Relaxed surfaces of CsTaW3O12 (P213)

Miller indices refer to the conventional cell with roughly a = 10.3 Å. A slab's termination, or an adsorbate's site, needn't be the most stable one. Unless it was free, the lattice is the bulk crystal's, which may come from another functional.

A (110) slab (8 Cs, 96 O, 8 Ta and 24 W atoms), relaxed in PBEsol with the first 56 atoms held:
136
Lattice="10.3355 0 0 0 14.6166 0 0 0 31.1052" pbc="T T F"
O 10.274 1.342 12.829
O 0.057 8.585 12.831
O 10.3 13.292 12.811
O 7.728 2.355 12.878
O 7.783 4.992 12.917
O 0.035 5.897 12.898
O 7.7 9.577 12.913
O 7.72 12.267 12.884
O 1.886 0.016 14.124
O 9.657 10.961 14.147
W 9.086 12.701 14.068
Cs 5.15 0.025 14.222
W 8.872 1.764 14.219
O 9.62 3.615 14.216
O 5.847 3.729 14.223
O 1.934 7.24 14.203
O 8.45 7.211 14.238
Cs 5.185 7.308 14.247
Ta 9.143 8.994 14.222
O 8.401 14.598 14.153
O 5.883 10.968 14.261
W 9.09 5.39 14.373
O 10.255 1.374 15.515
O 7.698 2.27 15.532
O 7.775 12.306 15.521
O 10.278 13.226 15.498
O 7.803 4.963 15.607
O 0.061 5.916 15.564
O 0.081 8.601 15.596
O 7.805 9.652 15.606
Ta 1.192 0 15.908
W 1.463 7.306 15.986
W 6.631 10.965 16.112
Ta 6.36 3.654 16.19
O 2.638 8.619 16.492
O 5.248 9.669 16.502
O 5.229 12.355 16.533
O 2.636 13.308 16.491
O 2.53 1.384 16.565
O 5.087 2.28 16.583
O 5.11 5.045 16.599
O 2.608 5.965 16.577
W 3.922 12.88 17.724
O 0.715 7.303 17.837
O 4.452 0.039 17.881
W 3.704 1.89 17.878
Cs 10.318 3.629 17.876
O 3.234 3.672 17.944
Ta 3.976 9.277 17.876
Cs 0.018 10.962 17.851
O 7.102 11.031 17.894
O 3.282 11.06 17.859
O 0.679 14.542 17.874
O 7.054 3.638 17.973
W 3.919 5.57 18.03
O 4.489 7.31 17.951
Cs 10.275 10.996 7.346
O 0.748 13.949 7.53
O 0.434 7.585 7.58
O 7.442 3.779 7.699
O 7.441 10.988 7.72
O 0.181 1.746 8.672
W 1.196 0.353 8.859
O 2.858 1.241 8.949
W 6.388 3.709 9.042
O 2.617 5.8 9.045
Ta 1.499 7.359 8.952
O 5.392 2.193 9.064
O 5.257 5.124 9.082
Ta 6.296 10.954 9.071
O 2.525 8.894 9.157
O 5.11 9.459 9.203
O 5.141 12.431 9.211
O 2.615 13.287 9.347
O 3.384 3.662 10.422
Ta 3.961 1.792 10.458
W 3.841 5.503 10.505
O 4.354 7.272 10.479
O 7.333 3.763 10.578
O 0.555 7.174 10.591
W 3.846 9.214 10.618
O 3.303 10.949 10.644
W 3.819 12.893 10.581
O 0.576 14.442 10.556
O 7.219 10.88 10.673
O 4.582 14.583 10.747
Cs 0.036 3.721 10.787
O 2.494 1.348 11.727
O 5.272 2.423 11.814
O 5.217 5.043 11.798
O 2.563 5.871 11.799
O 2.575 8.506 11.837
O 5.138 9.517 11.918
O 5.171 12.156 11.914
O 2.6 13.337 11.956
W 1.242 0.079 12.344
W 1.211 7.22 12.406
W 6.437 3.763 12.517
W 6.438 10.9 12.516
O 2.531 8.731 19.12
O 2.448 1.407 19.229
O 5.063 2.22 19.201
O 2.565 5.984 19.206
O 9.801 1.265 19.303
O 5.123 4.965 19.278
O 5.062 12.387 19.261
O 2.57 13.437 19.308
O 5.114 9.686 19.368
W 1.211 0.009 19.606
W 1.371 7.449 19.77
W 6.247 3.465 19.99
O 10.272 8.644 20.127
O 0.092 5.935 20.235
W 5.865 11.098 20.34
O 0.079 13.209 20.263
O 7.53 2.197 20.467
O 7.481 4.854 20.564
O 9.312 10.907 20.778
O 7.192 12.37 20.941
Ta 9.347 1.599 21.01
O 7.091 9.712 20.991
O 8.329 7.241 21.123
O 0.856 0.858 21.291
O 9.63 3.506 21.33
W 9.093 5.355 21.327
W 8.808 9.023 21.26
Cs 5.257 0.144 21.407
O 2.076 7.401 21.361
W 9.013 12.643 21.389
O 5.377 3.463 21.488
Cs 5.05 7.15 21.501
O 8.576 14.564 21.621
O 4.823 11.169 21.687
O 9.24 9.119 22.9
O 9.231 5.601 23.014
O 9.392 12.402 23.03

A (110) slab (8 Cs, 96 O, 8 Ta and 24 W atoms), relaxed in PBEsol with the first 56 atoms held:
136
Lattice="10.3355 0 0 0 14.6166 0 0 0 31.0626" pbc="T T F"
O 10.274 1.342 12.829
O 0.057 8.585 12.831
O 10.3 13.292 12.811
O 7.728 2.355 12.878
O 7.783 4.992 12.917
O 0.035 5.897 12.898
O 7.7 9.577 12.913
O 7.72 12.267 12.884
O 1.886 0.016 14.124
O 9.657 10.961 14.147
W 9.086 12.701 14.068
Cs 5.15 0.025 14.222
W 8.872 1.764 14.219
O 9.62 3.615 14.216
O 5.847 3.729 14.223
O 1.934 7.24 14.203
O 8.45 7.211 14.238
Cs 5.185 7.308 14.247
Ta 9.143 8.994 14.222
O 8.401 14.598 14.153
O 5.883 10.968 14.261
W 9.09 5.39 14.373
O 10.255 1.374 15.515
O 7.698 2.27 15.532
O 7.775 12.306 15.521
O 10.278 13.226 15.498
O 7.803 4.963 15.607
O 0.061 5.916 15.564
O 0.081 8.601 15.596
O 7.805 9.652 15.606
Ta 1.192 0 15.908
W 1.463 7.306 15.986
W 6.631 10.965 16.112
Ta 6.36 3.654 16.19
O 2.638 8.619 16.492
O 5.248 9.669 16.502
O 5.229 12.355 16.533
O 2.636 13.308 16.491
O 2.53 1.384 16.565
O 5.087 2.28 16.583
O 5.11 5.045 16.599
O 2.608 5.965 16.577
W 3.922 12.88 17.724
O 0.715 7.303 17.837
O 4.452 0.039 17.881
W 3.704 1.89 17.878
Cs 10.318 3.629 17.876
O 3.234 3.672 17.944
Ta 3.976 9.277 17.876
Cs 0.018 10.962 17.851
O 7.102 11.031 17.894
O 3.282 11.06 17.859
O 0.679 14.542 17.874
O 7.054 3.638 17.973
W 3.919 5.57 18.03
O 4.489 7.31 17.951
Cs 10.025 11.489 7.049
O 0.507 6.747 7.491
O 7.329 11.194 7.65
O 0.495 14.571 7.587
O 7.449 3.735 7.718
Cs 0.228 4.044 7.918
O 0.01 9.279 8.645
Ta 0.994 7.817 8.833
O 2.585 1.424 9.004
W 6.344 3.689 9.049
O 2.786 8.657 9.031
W 1.503 14.597 8.995
O 5.31 2.193 9.064
O 5.226 5.1 9.07
Ta 6.267 11.048 9.058
O 2.448 13.085 9.086
O 2.581 5.978 9.21
O 5.247 9.471 9.178
O 5.019 12.456 9.186
O 3.358 3.654 10.42
O 0.485 0.064 10.494
W 3.699 5.47 10.454
W 3.876 8.963 10.469
O 3.309 10.893 10.541
O 4.359 14.531 10.549
Ta 4.015 1.764 10.585
O 7.285 3.687 10.568
O 0.556 7.123 10.614
O 4.544 7.237 10.574
O 7.161 11.084 10.697
W 3.824 12.649 10.705
O 2.504 1.323 11.795
O 5.239 4.963 11.815
O 2.602 8.518 11.755
O 2.441 13.293 11.771
O 5.261 2.303 11.867
O 2.628 5.913 11.886
O 5.165 9.63 11.868
O 5.055 12.29 11.97
W 1.21 0.125 12.399
W 1.186 7.187 12.353
W 6.45 3.807 12.522
W 6.458 10.816 12.518
O 2.532 8.717 19.139
O 2.549 1.315 19.207
O 5.064 2.262 19.213
O 2.562 5.974 19.203
O 2.634 13.266 19.232
O 5.102 4.971 19.348
O 5.128 12.405 19.25
O 5.121 9.702 19.369
W 1.351 14.477 19.709
O 10.307 1.413 19.804
W 1.365 7.442 19.762
W 6.23 3.522 19.921
O 7.595 2.122 20.09
O 10.252 8.612 20.13
O 10.261 13.231 20.126
O 0.096 5.878 20.325
W 5.874 11.13 20.334
O 7.526 4.836 20.511
O 9.336 10.902 20.842
O 7.1 9.725 21.001
O 7.211 12.383 21.005
Ta 9.075 1.719 21.071
O 8.281 7.236 21.101
W 8.799 9.026 21.27
O 1.701 0.148 21.411
W 9.063 5.414 21.411
O 2.065 7.384 21.358
W 9.028 12.653 21.409
Cs 4.684 0.205 21.503
O 5.622 3.303 21.535
Cs 5.002 7.34 21.515
O 9.446 3.502 21.675
O 4.81 11.186 21.667
O 8.665 0.016 21.758
O 9.21 9.07 22.917
O 9.487 12.434 23.033
O 9.217 5.782 23.076

A (111) slab (8 Cs, 96 O, 8 Ta and 24 W atoms), relaxed in PBEsol with the first 50 atoms held:
136
Lattice="14.6166 0 0 7.3083 12.6584 0 0 0 28.3443" pbc="T T F"
O 6.032 0.85 11.953
O 8.719 0.793 11.995
O 3.636 4.711 11.995
O 10.865 4.799 11.953
O 5.028 7.01 11.953
O 9.57 7.154 11.995
W 7.462 2.126 12.213
W 14.465 2.124 12.209
W 5.418 5.133 12.213
W 9.044 5.4 12.213
W 20.161 11.465 12.209
W 9.224 11.728 12.209
Ta 12.648 5.356 12.367
Ta 18.271 8.276 12.367
Ta 12.931 11.685 12.367
W 16.355 5.22 12.46
W 10.96 8.543 12.46
W 16.535 11.554 12.46
O 6.009 3.424 12.647
O 13.231 3.421 12.603
O 15.921 3.421 12.638
O 8.646 3.492 12.647
O 7.269 5.742 12.647
O 19.655 9.748 12.603
O 9.619 9.818 12.638
O 10.964 12.147 12.603
O 18.31 12.077 12.638
O 14.615 5.732 12.725
O 12.273 9.794 12.725
O 16.962 9.791 12.725
O 14.6 1.596 14.065
O 20.551 11.846 14.065
O 8.699 11.875 14.065
O 7.377 1.59 14.157
O 4.997 5.475 14.157
O 16.947 5.486 14.187
O 9.552 5.594 14.157
O 12.239 5.573 14.224
O 18.287 7.813 14.224
O 10.894 7.898 14.187
O 13.324 11.931 14.224
O 16.009 11.933 14.187
Ta 0 0 15.12
W 7.311 0.177 15.341
W 3.806 6.239 15.341
W 10.808 6.243 15.341
Cs 14.592 4.205 16.029
Cs 18.296 10.534 16.029
Cs 10.962 10.578 16.029
Cs 7.308 4.219 16.07
O 15.073 4.813 8.066
O 11.221 9.848 8.073
O 17.51 10.688 8.072
O 19.86 9.499 8.741
O 12.898 3.363 8.789
O 11.095 12.466 8.774
Ta 7.313 4.214 9.457
W 14.27 4.224 9.48
W 18.445 10.254 9.458
W 11.135 10.854 9.472
Cs 11.052 1.509 9.962
Cs 3.087 2.333 9.962
Cs 7.763 8.822 9.959
O 7.454 2.591 10.235
O 5.838 4.907 10.221
O 8.647 5.15 10.235
O 14.795 2.591 10.4
Cs 14.634 8.437 10.427
O 17.875 8.801 10.437
O 9.468 11.191 10.397
O 19.58 11.514 10.403
O 13.269 5.442 10.455
O 12.687 11.098 10.461
O 15.934 4.935 10.621
O 10.942 9.013 10.635
O 16.946 11.355 10.636
O 1.334 0.775 11.864
O 13.276 0.76 11.876
O 7.317 11.115 11.876
O 16.899 7.01 12.051
O 12.257 7.175 12.112
O 14.699 11.112 12.119
O 1.654 1.027 16.182
O 9.281 7.07 16.347
O 5.317 7.165 16.3
O 13.456 0.897 16.4
O 8.809 1.081 16.366
O 6.041 1.192 16.362
O 10.587 4.633 16.366
O 17.152 7.087 16.381
O 7.553 11.262 16.445
O 3.956 4.852 16.495
O 11.957 6.978 16.507
O 14.653 11.489 16.527
O 12.371 3.052 17.826
W 1.928 1.201 17.909
O 8.768 9.29 17.925
O 15.886 9.355 17.902
O 11.068 0.707 17.993
O 14.557 7.036 18.01
O 6.076 9.409 18.045
O 3.785 0.777 18.119
W 9.25 1.057 18.124
O 2.497 3.01 18.139
Ta 5.468 7.535 18.092
W 9.163 7.5 18.103
O 13.214 9.313 18.132
Ta 5.662 1.251 18.195
Ta 10.929 4.312 18.189
W 12.954 1.302 18.391
W 16.434 7.543 18.42
W 7.368 10.727 18.414
O 14.836 1.765 18.464
O 5.124 3.052 18.464
O 18.317 8.087 18.465
O 8.818 12.186 18.5
O 7.526 1.685 18.647
O 9.597 5.684 18.626
O 16.975 5.71 18.552
O 7.404 7.175 18.59
W 14.549 10.553 18.579
O 16.109 12.06 18.641
O 20.742 12.105 18.607
O 9.824 2.835 18.703
W 12.822 7.42 18.658
O 10.878 7.919 18.696
O 13.393 12.087 18.719
W 3.714 4.389 18.757
O 12.25 5.595 18.761
O 5.032 5.788 18.758
O 12.637 1.579 20.053
O 16.208 7.753 20.088
O 7.689 10.374 20.066
O 14.732 10.249 20.232
O 13.143 7.636 20.299
O 3.576 4.133 20.431
